Computed properties of Zn3InAlSe5S (R3)

Zn3InAlSe5S was built from Zn3InAlSe6 (R3; itself a constructed crystal) by replacing 16.7% of the Se by S in an ordered pattern.

Method
We optimised the atoms and lattice with plane-wave r2SCAN in our DFT code, keeping the symmetry. We then ran the hybrid HSE06 (VASP) on the result. For comparison we relaxed it with PBEsol (our DFT code).

Computing times, on virtual CPUs of a shared AMD EPYC server
Method | k-points | One run
r2SCAN (our DFT code) | 4×4×4 | 85 s on 1 CPU
PBEsol (our DFT code) | 4×4×4 | 39 s on 1 CPU
MN15-L (VASP) | 4×4×4 | not given
HSE06 (VASP) | 2×2×2 | not given
CAM-B3LYP (our DFT code) | 2×2×2 | 88 s on 1 CPU
One run is the wall time to compute the 11-atom cell from scratch, at fixed geometry with those k-points, plus any analysis of its bands, orbitals and charges, which differs between methods.

The formation energy's elemental references include the S8 molecule.

Properties
Band gap (eV): r2SCAN gives 1.91, HSE06 gives 2.40, PBEsol gives 1.34
Formation energy (eV/atom): r2SCAN gives −0.864, PBEsol gives −0.681
Volume per atom (Å³): r2SCAN gives 24.08, PBEsol gives 23.42
Mean static permittivity: r2SCAN gives 9.5, PBEsol gives 10.4
Bulk modulus (GPa): PBEsol gives 46

In r2SCAN the gap is direct; the valence edge is mainly Se p. CAM-B3LYP typically makes a semiconductor's gap 2.5 eV too wide. The hybrid CAM-B3LYP in our DFT code disagrees on the band gap, giving 5.03 eV.

Stability
At 0 K, r2SCAN finds no imaginary vibration at the zone centre. Its r2SCAN energy of mixing from Zn3InAlSe6 and Zn3InAlS6 in the R3 structure is +5 meV/atom.

Structure
The crystal is trigonal (R3). Its primitive cell in POSCAR format:
Zn3InAlSe5S
1.0
3.4375 1.9846 6.4711
-3.4375 1.9846 6.4711
0 -3.9693 6.4711
Al Zn S Se In
1 3 1 5 1
Direct
0.8319 0.8319 0.8319
0.3225 0.6985 0.9821
0.6985 0.9821 0.3225
0.9821 0.3225 0.6985
0.7111 0.7111 0.7111
0.3647 0.3647 0.3647
0.0546 0.0546 0.0546
0.8973 0.189 0.5376
0.189 0.5376 0.8973
0.5376 0.8973 0.189
0.4976 0.4976 0.4976